Relaxed structures from a DFT study of SiCH3 adsorbed on Si-terminated TaSi2(10-12)

They can include metastable forms and reference structures, such as a clean host or a free molecule. Learned potentials proposed many of the starting structures, and made any amorphous part.

A slab (CH3Si61Ta27), relaxed in rev-vdW-DF2 with the first 45 atoms held:
92
Lattice="14.3049 0 0 -4.6427 10.6756 0 0 0 25" pbc="T T F"
Si 10.787 1.638 6
Si 6.519 2.264 6.038
Si -0.298 5.197 6
Si 9.74 5.822 6.038
Si 2.923 8.755 6
Si -1.344 9.381 6.038
Si 13.721 0.529 6.488
Si 2.636 4.087 6.488
Si 5.857 7.646 6.488
Ta 8.317 0.564 6.88
Si 4.068 1.101 6.86
Ta 11.538 4.123 6.88
Si 7.289 4.66 6.86
Ta 0.454 7.681 6.88
Si 10.509 8.218 6.86
Ta 0.257 3.004 7.31
Ta 3.478 6.563 7.31
Ta 6.698 10.121 7.31
Ta 1.67 0.107 7.74
Ta 4.891 3.665 7.74
Ta 8.112 7.224 7.74
Si 9.069 3.049 7.759
Si -2.015 6.607 7.759
Si 1.205 10.166 7.759
Si 12.182 1.921 8.132
Si 1.098 5.48 8.132
Si 4.319 9.038 8.132
Si 6.761 2.045 8.581
Si 2.493 2.671 8.62
Si 9.981 5.604 8.581
Si 5.714 6.229 8.62
Si -1.103 9.162 8.581
Si 8.935 9.788 8.62
Si 9.695 0.936 9.069
Si -1.389 4.494 9.069
Si 1.831 8.053 9.069
Si 0.042 1.508 9.442
Si 3.263 5.067 9.442
Si 6.483 8.625 9.442
Ta 4.291 0.971 9.461
Ta 7.512 4.53 9.461
Ta 10.733 8.088 9.461
Ta 10.536 3.411 9.891
Ta -0.548 6.97 9.891
Ta 2.672 10.528 9.891
Ta 11.949 0.508 10.3
Si 5.042 3.448 10.316
Ta 0.853 4.068 10.292
Si 8.283 7.014 10.308
Ta 4.095 7.628 10.349
Si -2.819 10.561 10.308
Si 8.191 2.322 10.689
Si 11.398 5.883 10.698
Si 0.319 9.446 10.701
Si 12.774 3.077 11.169
Si 5.978 6.028 11.167
Si 1.695 6.646 11.174
Si 4.898 10.206 11.185
Si 2.707 2.465 11.251
Si 9.158 9.582 11.258
Si 5.645 1.365 11.717
Si 8.871 4.902 11.728
Si -2.217 8.481 11.712
Ta 0.288 1.411 12.026
Ta 3.525 4.969 12.041
Ta 6.743 8.57 12
Si 10.4 1.936 12.207
Si -0.678 5.484 12.2
Si 2.518 9.05 12.218
Ta 3.31 0.229 12.378
Ta 6.521 3.804 12.388
Ta 9.766 7.345 12.399
Ta 7.907 0.921 12.835
Ta 11.125 4.475 12.842
Ta 0.047 8.026 12.838
Si 12.197 0.287 12.943
Si 1.145 3.817 12.933
Si 4.408 7.479 13
Si 7.365 6.288 13.216
Si 4.129 2.623 13.267
Si -3.721 9.779 13.252
Si 12.758 2.648 13.572
Si 8.863 3.3 13.622
Si 1.676 6.196 13.576
Si -2.217 6.867 13.608
Si 4.931 9.816 13.616
Si 0.997 10.43 13.619
Si 5.229 5.458 14.072
C 4.865 5.35 15.92
H 3.833 5.671 16.124
H 4.982 4.311 16.26
H 5.556 5.988 16.489

A slab (CH3Si61Ta27), relaxed in rev-vdW-DF2 with the first 45 atoms held:
92
Lattice="14.3049 0 0 -4.6427 10.6756 0 0 0 25" pbc="T T F"
Si 10.787 1.638 6
Si 6.519 2.264 6.038
Si -0.298 5.197 6
Si 9.74 5.822 6.038
Si 2.923 8.755 6
Si -1.344 9.381 6.038
Si 13.721 0.529 6.488
Si 2.636 4.087 6.488
Si 5.857 7.646 6.488
Ta 8.317 0.564 6.88
Si 4.068 1.101 6.86
Ta 11.538 4.123 6.88
Si 7.289 4.66 6.86
Ta 0.454 7.681 6.88
Si 10.509 8.218 6.86
Ta 0.257 3.004 7.31
Ta 3.478 6.563 7.31
Ta 6.698 10.121 7.31
Ta 1.67 0.107 7.74
Ta 4.891 3.665 7.74
Ta 8.112 7.224 7.74
Si 9.069 3.049 7.759
Si -2.015 6.607 7.759
Si 1.205 10.166 7.759
Si 12.182 1.921 8.132
Si 1.098 5.48 8.132
Si 4.319 9.038 8.132
Si 6.761 2.045 8.581
Si 2.493 2.671 8.62
Si 9.981 5.604 8.581
Si 5.714 6.229 8.62
Si -1.103 9.162 8.581
Si 8.935 9.788 8.62
Si 9.695 0.936 9.069
Si -1.389 4.494 9.069
Si 1.831 8.053 9.069
Si 0.042 1.508 9.442
Si 3.263 5.067 9.442
Si 6.483 8.625 9.442
Ta 4.291 0.971 9.461
Ta 7.512 4.53 9.461
Ta 10.733 8.088 9.461
Ta 10.536 3.411 9.891
Ta -0.548 6.97 9.891
Ta 2.672 10.528 9.891
Ta 11.949 0.51 10.299
Si 5.039 3.455 10.33
Ta 0.854 4.065 10.284
Si 8.272 6.999 10.315
Ta 4.088 7.623 10.319
Si -2.818 10.562 10.313
Si 8.198 2.307 10.68
Si 11.4 5.883 10.694
Si 0.318 9.445 10.697
Si 12.776 3.075 11.17
Si 5.952 6.001 11.179
Si 1.688 6.643 11.168
Si 4.911 10.194 11.178
Si 2.713 2.485 11.294
Si 9.141 9.57 11.262
Si 5.65 1.368 11.712
Si 8.899 4.892 11.712
Si -2.214 8.478 11.709
Ta 0.291 1.406 12.023
Ta 3.485 4.981 12.047
Ta 6.714 8.514 12.031
Si 10.409 1.914 12.204
Si -0.686 5.489 12.195
Si 2.53 9.043 12.209
Ta 3.319 0.228 12.394
Ta 6.587 3.786 12.391
Ta 9.772 7.34 12.393
Ta 7.917 0.915 12.83
Ta 11.144 4.468 12.841
Ta 0.046 8.033 12.837
Si 12.207 0.251 12.947
Si 1.085 3.827 12.919
Si 4.328 7.418 12.955
Si 7.378 6.235 13.181
Si -3.708 9.774 13.242
Si 4.179 2.62 13.345
Si 12.751 2.619 13.571
Si 8.904 3.284 13.627
Si 1.655 6.195 13.58
Si -2.216 6.866 13.614
Si 4.872 9.752 13.596
Si 1.013 10.416 13.62
Si 4.983 4.726 14.142
C 4.842 5.162 15.969
H 5.082 6.227 16.112
H 3.821 4.979 16.331
H 5.55 4.56 16.555

A slab (CH3Si61Ta27), relaxed in rev-vdW-DF2 with the first 45 atoms held:
92
Lattice="14.3049 0 0 -4.6427 10.6756 0 0 0 25" pbc="T T F"
Si 10.787 1.638 6
Si 6.519 2.264 6.038
Si -0.298 5.197 6
Si 9.74 5.822 6.038
Si 2.923 8.755 6
Si -1.344 9.381 6.038
Si 13.721 0.529 6.488
Si 2.636 4.087 6.488
Si 5.857 7.646 6.488
Ta 8.317 0.564 6.88
Si 4.068 1.101 6.86
Ta 11.538 4.123 6.88
Si 7.289 4.66 6.86
Ta 0.454 7.681 6.88
Si 10.509 8.218 6.86
Ta 0.257 3.004 7.31
Ta 3.478 6.563 7.31
Ta 6.698 10.121 7.31
Ta 1.67 0.107 7.74
Ta 4.891 3.665 7.74
Ta 8.112 7.224 7.74
Si 9.069 3.049 7.759
Si -2.015 6.607 7.759
Si 1.205 10.166 7.759
Si 12.182 1.921 8.132
Si 1.098 5.48 8.132
Si 4.319 9.038 8.132
Si 6.761 2.045 8.581
Si 2.493 2.671 8.62
Si 9.981 5.604 8.581
Si 5.714 6.229 8.62
Si -1.103 9.162 8.581
Si 8.935 9.788 8.62
Si 9.695 0.936 9.069
Si -1.389 4.494 9.069
Si 1.831 8.053 9.069
Si 0.042 1.508 9.442
Si 3.263 5.067 9.442
Si 6.483 8.625 9.442
Ta 4.291 0.971 9.461
Ta 7.512 4.53 9.461
Ta 10.733 8.088 9.461
Ta 10.536 3.411 9.891
Ta -0.548 6.97 9.891
Ta 2.672 10.528 9.891
Ta 11.949 0.51 10.299
Si 5.04 3.455 10.33
Ta 0.854 4.065 10.284
Si 8.272 6.999 10.315
Ta 4.088 7.623 10.319
Si -2.818 10.562 10.313
Si 8.197 2.307 10.68
Si 11.4 5.883 10.694
Si 0.318 9.445 10.697
Si 12.776 3.075 11.169
Si 5.952 6 11.179
Si 1.688 6.643 11.168
Si 4.911 10.194 11.178
Si 2.713 2.485 11.294
Si 9.14 9.57 11.262
Si 5.65 1.368 11.712
Si 8.899 4.892 11.712
Si -2.214 8.478 11.709
Ta 0.291 1.406 12.023
Ta 3.484 4.981 12.047
Ta 6.715 8.514 12.031
Si 10.409 1.914 12.204
Si -0.686 5.489 12.195
Si 2.53 9.043 12.209
Ta 3.319 0.228 12.394
Ta 6.588 3.787 12.391
Ta 9.772 7.34 12.392
Ta 7.916 0.915 12.831
Ta 11.144 4.468 12.841
Ta 0.046 8.033 12.837
Si 12.207 0.25 12.947
Si 1.084 3.827 12.919
Si 4.328 7.417 12.956
Si 7.379 6.235 13.18
Si -3.708 9.774 13.242
Si 4.179 2.62 13.345
Si 12.75 2.618 13.571
Si 8.904 3.284 13.627
Si 1.654 6.195 13.579
Si -2.216 6.867 13.614
Si 4.873 9.753 13.596
Si 1.013 10.416 13.62
Si 4.983 4.727 14.141
C 4.843 5.162 15.968
H 5.19 6.195 16.127
H 3.8 5.086 16.307
H 5.471 4.487 16.565

A slab (CH3Si61Ta27), relaxed in rev-vdW-DF2 with the first 45 atoms held:
92
Lattice="14.3049 0 0 -4.6427 10.6756 0 0 0 25" pbc="T T F"
Si 10.787 1.638 6
Si 6.519 2.264 6.038
Si -0.298 5.197 6
Si 9.74 5.822 6.038
Si 2.923 8.755 6
Si -1.344 9.381 6.038
Si 13.721 0.529 6.488
Si 2.636 4.087 6.488
Si 5.857 7.646 6.488
Ta 8.317 0.564 6.88
Si 4.068 1.101 6.86
Ta 11.538 4.123 6.88
Si 7.289 4.66 6.86
Ta 0.454 7.681 6.88
Si 10.509 8.218 6.86
Ta 0.257 3.004 7.31
Ta 3.478 6.563 7.31
Ta 6.698 10.121 7.31
Ta 1.67 0.107 7.74
Ta 4.891 3.665 7.74
Ta 8.112 7.224 7.74
Si 9.069 3.049 7.759
Si -2.015 6.607 7.759
Si 1.205 10.166 7.759
Si 12.182 1.921 8.132
Si 1.098 5.48 8.132
Si 4.319 9.038 8.132
Si 6.761 2.045 8.581
Si 2.493 2.671 8.62
Si 9.981 5.604 8.581
Si 5.714 6.229 8.62
Si -1.103 9.162 8.581
Si 8.935 9.788 8.62
Si 9.695 0.936 9.069
Si -1.389 4.494 9.069
Si 1.831 8.053 9.069
Si 0.042 1.508 9.442
Si 3.263 5.067 9.442
Si 6.483 8.625 9.442
Ta 4.291 0.971 9.461
Ta 7.512 4.53 9.461
Ta 10.733 8.088 9.461
Ta 10.536 3.411 9.891
Ta -0.548 6.97 9.891
Ta 2.672 10.528 9.891
Ta 11.953 0.521 10.3
Si 5.049 3.443 10.311
Ta 0.86 4.073 10.294
Si 8.27 7.017 10.307
Si -2.813 10.558 10.307
Ta 4.091 7.63 10.351
Si 8.181 2.318 10.695
Si 11.4 5.885 10.691
Si 0.314 9.44 10.697
Si 2.686 2.436 11.242
Si 12.78 3.078 11.156
Si 1.67 6.639 11.17
Si 9.164 9.571 11.241
Si 4.903 10.16 11.226
Si 5.918 6.031 11.303
Si 5.651 1.357 11.724
Si 8.876 4.897 11.69
Si -2.219 8.485 11.715
Ta 0.271 1.4 12.034
Ta 3.462 4.926 11.992
Ta 6.78 8.555 11.997
Si 10.387 1.976 12.171
Si -0.71 5.489 12.187
Si 2.501 9.084 12.225
Ta 3.321 0.225 12.388
Ta 6.539 3.784 12.386
Ta 9.777 7.334 12.382
Ta 7.927 0.931 12.848
Ta 11.122 4.492 12.836
Ta 0.035 8.033 12.836
Si 12.183 0.399 12.924
Si 1.106 3.834 12.93
Si 3.944 7.284 13.046
Si 4.133 2.661 13.229
Si 7.387 6.288 13.286
Si -3.73 9.768 13.251
Si 12.849 2.775 13.575
Si 8.858 3.33 13.633
Si 1.643 6.169 13.586
Si -2.223 6.889 13.622
Si 0.996 10.448 13.647
Si 5.341 10.164 13.677
Si 5.743 7.842 14.357
C 5.841 7.689 16.237
H 5.719 6.637 16.528
H 6.827 8.04 16.576
H 5.06 8.296 16.712

A slab (CH3Si61Ta27), relaxed in rev-vdW-DF2 with the first 45 atoms held:
92
Lattice="14.3049 0 0 -4.6427 10.6756 0 0 0 25" pbc="T T F"
Si 10.787 1.638 6
Si 6.519 2.264 6.038
Si -0.298 5.197 6
Si 9.74 5.822 6.038
Si 2.923 8.755 6
Si -1.344 9.381 6.038
Si 13.721 0.529 6.488
Si 2.636 4.087 6.488
Si 5.857 7.646 6.488
Ta 8.317 0.564 6.88
Si 4.068 1.101 6.86
Ta 11.538 4.123 6.88
Si 7.289 4.66 6.86
Ta 0.454 7.681 6.88
Si 10.509 8.218 6.86
Ta 0.257 3.004 7.31
Ta 3.478 6.563 7.31
Ta 6.698 10.121 7.31
Ta 1.67 0.107 7.74
Ta 4.891 3.665 7.74
Ta 8.112 7.224 7.74
Si 9.069 3.049 7.759
Si -2.015 6.607 7.759
Si 1.205 10.166 7.759
Si 12.182 1.921 8.132
Si 1.098 5.48 8.132
Si 4.319 9.038 8.132
Si 6.761 2.045 8.581
Si 2.493 2.671 8.62
Si 9.981 5.604 8.581
Si 5.714 6.229 8.62
Si -1.103 9.162 8.581
Si 8.935 9.788 8.62
Si 9.695 0.936 9.069
Si -1.389 4.494 9.069
Si 1.831 8.053 9.069
Si 0.042 1.508 9.442
Si 3.263 5.067 9.442
Si 6.483 8.625 9.442
Ta 4.291 0.971 9.461
Ta 7.512 4.53 9.461
Ta 10.733 8.088 9.461
Ta 10.536 3.411 9.891
Ta -0.548 6.97 9.891
Ta 2.672 10.528 9.891
Ta 11.944 0.518 10.299
Si 5.054 3.439 10.309
Ta 0.858 4.067 10.295
Si 8.268 7.005 10.315
Ta 4.089 7.631 10.302
Si -2.83 10.562 10.305
Si 8.17 2.331 10.702
Si 11.394 5.883 10.704
Si 0.309 9.441 10.714
Si 1.71 6.613 11.149
Si 2.701 2.471 11.226
Si 12.773 3.069 11.171
Si 4.911 10.193 11.165
Si 5.928 6.021 11.257
Si 9.138 9.584 11.26
Si -2.192 8.477 11.64
Si 5.629 1.35 11.736
Si 8.869 4.927 11.719
Ta 0.29 1.402 12.018
Ta 3.522 4.964 12.024
Ta 6.73 8.529 12.025
Si 10.39 1.923 12.207
Si -0.661 5.452 12.209
Si 2.519 9.032 12.189
Ta 3.284 0.252 12.422
Ta 6.542 3.789 12.389
Ta 9.77 7.367 12.402
Ta 7.905 0.911 12.839
Ta 11.132 4.457 12.845
Ta 0.064 7.98 12.833
Si 12.195 0.263 12.944
Si 1.148 3.784 12.941
Si 4.345 7.399 12.942
Si 4.124 2.702 13.229
Si 7.363 6.232 13.247
Si -3.637 9.797 13.262
Si 12.763 2.634 13.578
Si 8.863 3.316 13.624
Si 1.715 6.176 13.556
Si -2.236 6.87 13.553
Si 4.913 9.778 13.568
Si 1.022 10.411 13.694
Si -1.151 9.445 14.547
C -1.366 9.637 16.41
H 3.22 0.025 16.677
H -2.302 9.147 16.716
H -0.53 9.167 16.946
